Relaxed structures from a DFT study of MoO2(CH3C(O)CHC(CH2)O)(acac) adsorbed on Mo(111)

They can include metastable forms and reference structures, such as a clean host or a free molecule. Learned potentials proposed many of the starting structures, and made any amorphous part.

A slab (C10H13Mo109O6), relaxed in rev-vdW-DF2 with the first 54 atoms held:
138
Lattice="13.3588 0 0 -6.6794 11.5691 0 0 0 27.5" pbc="T T F"
Mo 0 2.571 6
Mo 4.453 2.571 6
Mo 8.906 2.571 6
Mo -2.226 6.427 6
Mo 2.227 6.427 6
Mo 6.679 6.427 6
Mo -4.453 10.284 6
Mo 0 10.284 6
Mo 4.453 10.284 6
Mo 2.227 1.286 6.909
Mo 6.679 1.286 6.909
Mo 11.132 1.286 6.909
Mo 0 5.142 6.909
Mo 4.453 5.142 6.909
Mo 8.906 5.142 6.909
Mo -2.226 8.998 6.909
Mo 2.226 8.998 6.909
Mo 6.679 8.998 6.909
Mo 0 0 7.818
Mo 4.453 0 7.818
Mo 8.906 0 7.818
Mo -2.227 3.856 7.818
Mo 2.226 3.856 7.818
Mo 6.679 3.856 7.818
Mo -4.453 7.713 7.818
Mo 0 7.713 7.818
Mo 4.453 7.713 7.818
Mo 0 2.571 8.727
Mo 4.453 2.571 8.727
Mo 8.906 2.571 8.727
Mo -2.226 6.427 8.727
Mo 2.227 6.427 8.727
Mo 6.679 6.427 8.727
Mo -4.453 10.284 8.727
Mo 0 10.284 8.727
Mo 4.453 10.284 8.727
Mo 2.227 1.286 9.636
Mo 6.679 1.286 9.636
Mo 11.132 1.286 9.636
Mo 0 5.142 9.636
Mo 4.453 5.142 9.636
Mo 8.906 5.142 9.636
Mo -2.226 8.998 9.636
Mo 2.226 8.998 9.636
Mo 6.679 8.998 9.636
Mo 0 0 10.545
Mo 4.453 0 10.545
Mo 8.906 0 10.545
Mo -2.227 3.856 10.545
Mo 2.226 3.856 10.545
Mo 6.679 3.856 10.545
Mo -4.453 7.713 10.545
Mo 0 7.713 10.545
Mo 4.453 7.713 10.545
Mo 4.452 10.283 11.449
Mo 0 2.571 11.464
Mo 4.447 2.58 11.463
Mo 8.915 2.559 11.462
Mo -2.233 6.436 11.47
Mo 2.222 6.429 11.472
Mo 6.688 6.426 11.475
Mo -4.471 10.274 11.467
Mo 0.011 10.279 11.461
Mo 6.672 1.298 12.346
Mo 2.228 1.291 12.379
Mo 11.145 1.274 12.375
Mo 4.46 5.125 12.4
Mo 8.907 5.147 12.381
Mo -0.003 5.157 12.404
Mo -2.238 8.999 12.375
Mo 2.242 8.992 12.38
Mo 6.671 8.978 12.397
Mo 4.448 0.008 13.241
Mo -2.212 3.849 13.272
Mo 6.696 3.834 13.276
Mo 2.209 3.875 13.31
Mo 0.005 7.726 13.308
Mo 4.46 7.694 13.281
Mo 8.886 7.711 13.326
Mo 2.243 11.559 13.301
Mo 6.665 11.561 13.29
Mo -0.01 10.311 14.125
Mo -0.014 2.602 14.195
Mo 4.483 2.552 14.249
Mo 8.915 2.559 14.165
Mo -2.199 6.421 14.234
Mo 2.252 6.447 14.246
Mo -4.478 10.291 14.229
Mo 4.452 10.255 14.21
Mo 6.642 6.396 14.271
Mo 2.232 1.314 14.998
Mo 4.461 5.061 15.039
Mo 8.953 5.122 15.027
Mo -2.247 9.022 15.017
Mo 6.679 1.275 15.062
Mo 11.128 1.338 15.123
Mo -0.036 5.163 15.058
Mo 2.206 8.982 15.106
Mo 6.689 8.971 15.158
Mo 2.184 3.872 15.747
Mo 0.064 0.036 15.788
Mo 8.876 0.007 15.828
Mo 6.824 3.786 15.848
Mo -4.41 7.718 15.777
Mo -0.012 7.889 15.842
Mo -2.342 11.55 15.79
Mo 11.074 3.854 15.904
Mo 4.492 7.542 15.892
Mo 4.415 10.134 16.833
O 7.188 0.462 17.048
O 6.401 10.056 17.011
O 10.453 0.786 17.194
O 2.304 9.912 17.169
O 8.001 3.566 17.413
C 11.077 2.008 17.549
C 1.22 9.079 17.522
C -0.391 11.112 17.482
C 9.268 4.054 17.619
O 4.483 8.331 17.598
C -0.071 9.702 17.611
H -0.258 1.143 17.73
C 5.041 0.053 17.926
C 10.424 3.243 17.947
H 8.477 6.051 17.937
H 5.01 1.118 18.177
H -0.784 9.168 18.247
C 12.353 1.723 18.315
H 2.409 7.409 18.255
C 9.205 5.363 18.407
H -3.178 5.864 18.465
H -2.282 10.966 18.52
H -0.486 2.648 18.597
H 11.112 3.816 18.586
C 1.551 8.019 18.551
H 0.68 7.359 18.702
H 12.132 1.129 19.22
H 8.833 5.167 19.429
H 1.779 8.499 19.521

A slab (C10H13Mo109O6), relaxed in rev-vdW-DF2 with the first 54 atoms held:
138
Lattice="13.3588 0 0 -6.6794 11.5691 0 0 0 27.5" pbc="T T F"
Mo 0 2.571 6
Mo 4.453 2.571 6
Mo 8.906 2.571 6
Mo -2.226 6.427 6
Mo 2.227 6.427 6
Mo 6.679 6.427 6
Mo -4.453 10.284 6
Mo 0 10.284 6
Mo 4.453 10.284 6
Mo 2.227 1.286 6.909
Mo 6.679 1.286 6.909
Mo 11.132 1.286 6.909
Mo 0 5.142 6.909
Mo 4.453 5.142 6.909
Mo 8.906 5.142 6.909
Mo -2.226 8.998 6.909
Mo 2.226 8.998 6.909
Mo 6.679 8.998 6.909
Mo 0 0 7.818
Mo 4.453 0 7.818
Mo 8.906 0 7.818
Mo -2.227 3.856 7.818
Mo 2.226 3.856 7.818
Mo 6.679 3.856 7.818
Mo -4.453 7.713 7.818
Mo 0 7.713 7.818
Mo 4.453 7.713 7.818
Mo 0 2.571 8.727
Mo 4.453 2.571 8.727
Mo 8.906 2.571 8.727
Mo -2.226 6.427 8.727
Mo 2.227 6.427 8.727
Mo 6.679 6.427 8.727
Mo -4.453 10.284 8.727
Mo 0 10.284 8.727
Mo 4.453 10.284 8.727
Mo 2.227 1.286 9.636
Mo 6.679 1.286 9.636
Mo 11.132 1.286 9.636
Mo 0 5.142 9.636
Mo 4.453 5.142 9.636
Mo 8.906 5.142 9.636
Mo -2.226 8.998 9.636
Mo 2.226 8.998 9.636
Mo 6.679 8.998 9.636
Mo 0 0 10.545
Mo 4.453 0 10.545
Mo 8.906 0 10.545
Mo -2.227 3.856 10.545
Mo 2.226 3.856 10.545
Mo 6.679 3.856 10.545
Mo -4.453 7.713 10.545
Mo 0 7.713 10.545
Mo 4.453 7.713 10.545
Mo 0 2.574 11.469
Mo 4.469 2.582 11.466
Mo 8.907 2.585 11.474
Mo -2.232 6.428 11.453
Mo 2.217 6.425 11.459
Mo 6.685 6.418 11.468
Mo -4.455 10.285 11.472
Mo -0.013 10.273 11.464
Mo 4.455 10.279 11.466
Mo 6.683 1.286 12.343
Mo 2.234 9.011 12.34
Mo 2.235 1.284 12.395
Mo 11.136 1.271 12.398
Mo -0.021 5.139 12.377
Mo 4.468 5.14 12.371
Mo 8.901 5.149 12.406
Mo -2.241 8.994 12.386
Mo 6.666 8.997 12.39
Mo 0.015 0.008 13.31
Mo 4.46 0.002 13.271
Mo -2.229 3.861 13.305
Mo 2.224 3.866 13.296
Mo 6.707 3.856 13.339
Mo -4.457 7.72 13.282
Mo -0.02 7.717 13.304
Mo 4.438 7.705 13.282
Mo 2.207 11.565 13.254
Mo 2.22 6.439 14.119
Mo 8.946 2.549 14.227
Mo 0.039 2.591 14.223
Mo 4.45 2.557 14.216
Mo -2.247 6.462 14.221
Mo -4.447 10.254 14.24
Mo 0 10.277 14.159
Mo 4.43 10.254 14.242
Mo 6.703 6.447 14.252
Mo 11.148 1.225 15.019
Mo 2.26 1.299 15.036
Mo 4.46 5.125 15.009
Mo 2.223 9.021 15.043
Mo 6.637 9.015 15.028
Mo 6.694 1.302 15.084
Mo 0.027 5.149 15.095
Mo 8.898 5.127 15.17
Mo -2.221 9.066 15.153
Mo 0.017 0.03 15.747
Mo 4.451 0.029 15.828
Mo 6.668 3.806 15.824
Mo 11.158 3.771 15.787
Mo 2.227 3.981 15.824
Mo 4.423 7.576 15.831
Mo 0.035 7.742 15.839
Mo 2.2 11.503 15.833
Mo 8.746 7.746 15.881
Mo -2.281 6.633 16.877
O 10.088 4.9 17.017
O 1.722 8.255 16.998
O -0.096 6.026 17.136
O -1.408 8.751 17.25
C 6.729 1.837 17.372
C 2.668 7.331 17.417
C 6.723 0.356 17.473
C 1.061 5.272 17.512
O -3.899 7.386 17.598
H 4.484 8.643 17.635
O 1.235 11.325 17.573
C 2.297 5.975 17.704
C -1.878 9.972 17.73
H 5.81 2.292 17.784
H 7.649 2.257 17.814
C -1.209 11.256 17.801
H -0.106 3.549 18.119
C 3.76 7.979 18.233
H 3.031 5.427 18.302
H -3.921 9.423 18.316
H 4.83 0.373 18.377
C 0.699 4.19 18.51
H 1.563 3.541 18.731
C -3.001 9.831 18.74
H 4.368 7.249 18.783
H 3.327 8.715 18.93
H -3.224 10.796 19.21
H 0.359 4.64 19.461
H -2.673 9.132 19.529

A slab (C10H13Mo109O6), relaxed in rev-vdW-DF2 with the first 54 atoms held:
138
Lattice="13.3588 0 0 -6.6794 11.5691 0 0 0 27.5" pbc="T T F"
Mo 0 2.571 6
Mo 4.453 2.571 6
Mo 8.906 2.571 6
Mo -2.226 6.427 6
Mo 2.227 6.427 6
Mo 6.679 6.427 6
Mo -4.453 10.284 6
Mo 0 10.284 6
Mo 4.453 10.284 6
Mo 2.227 1.286 6.909
Mo 6.679 1.286 6.909
Mo 11.132 1.286 6.909
Mo 0 5.142 6.909
Mo 4.453 5.142 6.909
Mo 8.906 5.142 6.909
Mo -2.226 8.998 6.909
Mo 2.226 8.998 6.909
Mo 6.679 8.998 6.909
Mo 0 0 7.818
Mo 4.453 0 7.818
Mo 8.906 0 7.818
Mo -2.227 3.856 7.818
Mo 2.226 3.856 7.818
Mo 6.679 3.856 7.818
Mo -4.453 7.713 7.818
Mo 0 7.713 7.818
Mo 4.453 7.713 7.818
Mo 0 2.571 8.727
Mo 4.453 2.571 8.727
Mo 8.906 2.571 8.727
Mo -2.226 6.427 8.727
Mo 2.227 6.427 8.727
Mo 6.679 6.427 8.727
Mo -4.453 10.284 8.727
Mo 0 10.284 8.727
Mo 4.453 10.284 8.727
Mo 2.227 1.286 9.636
Mo 6.679 1.286 9.636
Mo 11.132 1.286 9.636
Mo 0 5.142 9.636
Mo 4.453 5.142 9.636
Mo 8.906 5.142 9.636
Mo -2.226 8.998 9.636
Mo 2.226 8.998 9.636
Mo 6.679 8.998 9.636
Mo 0 0 10.545
Mo 4.453 0 10.545
Mo 8.906 0 10.545
Mo -2.227 3.856 10.545
Mo 2.226 3.856 10.545
Mo 6.679 3.856 10.545
Mo -4.453 7.713 10.545
Mo 0 7.713 10.545
Mo 4.453 7.713 10.545
Mo 0 2.575 11.469
Mo 4.469 2.582 11.466
Mo 8.907 2.585 11.474
Mo -2.232 6.428 11.453
Mo 2.217 6.426 11.459
Mo 6.685 6.418 11.468
Mo -4.455 10.285 11.472
Mo -0.013 10.273 11.464
Mo 4.455 10.279 11.466
Mo 6.683 1.286 12.343
Mo 2.234 9.011 12.34
Mo 2.235 1.284 12.395
Mo 11.137 1.272 12.398
Mo -0.021 5.139 12.376
Mo 4.468 5.141 12.37
Mo 8.902 5.149 12.406
Mo -2.241 8.994 12.386
Mo 6.666 8.997 12.39
Mo 0.015 0.008 13.31
Mo 4.46 0.002 13.27
Mo -2.229 3.861 13.305
Mo 2.224 3.867 13.296
Mo 6.708 3.857 13.339
Mo -4.456 7.72 13.282
Mo -0.02 7.717 13.304
Mo 4.438 7.705 13.282
Mo 2.207 11.566 13.254
Mo 2.22 6.44 14.12
Mo 8.947 2.55 14.228
Mo 0.039 2.591 14.223
Mo 4.45 2.558 14.216
Mo -2.247 6.462 14.221
Mo -4.447 10.254 14.24
Mo 0 10.277 14.159
Mo 4.43 10.255 14.242
Mo 6.704 6.447 14.252
Mo 11.149 1.226 15.02
Mo 2.261 1.299 15.036
Mo 4.46 5.126 15.009
Mo 2.223 9.021 15.043
Mo 6.638 9.015 15.028
Mo 6.694 1.303 15.083
Mo 0.028 5.15 15.095
Mo 8.898 5.127 15.171
Mo -2.221 9.066 15.152
Mo 0.017 0.03 15.746
Mo 4.452 0.03 15.828
Mo 6.667 3.807 15.824
Mo 11.158 3.771 15.787
Mo 2.228 3.981 15.824
Mo 4.423 7.576 15.83
Mo 0.035 7.742 15.84
Mo 2.2 11.503 15.833
Mo 8.746 7.745 15.881
Mo -2.28 6.634 16.877
O 10.088 4.9 17.017
O 1.719 8.26 16.998
O -0.093 6.025 17.135
O -1.411 8.75 17.25
C 6.728 1.835 17.372
C 2.668 7.338 17.418
C 6.719 0.354 17.474
C 1.067 5.274 17.511
O -3.898 7.388 17.598
H 4.485 8.649 17.633
O 1.23 11.322 17.571
C 2.3 5.983 17.705
C -1.883 9.972 17.73
H 5.809 2.293 17.783
H 7.647 2.254 17.815
C -1.214 11.256 17.802
H -0.092 3.545 18.118
C 3.757 7.991 18.233
H 3.035 5.436 18.303
H -3.942 9.46 18.293
H 4.826 0.372 18.378
C 0.709 4.192 18.51
H 1.576 3.548 18.732
C -3.013 9.831 18.732
H 4.363 7.265 18.793
H 3.324 8.733 18.924
H -3.212 10.79 19.226
H 0.367 4.641 19.46
H -2.708 9.103 19.503
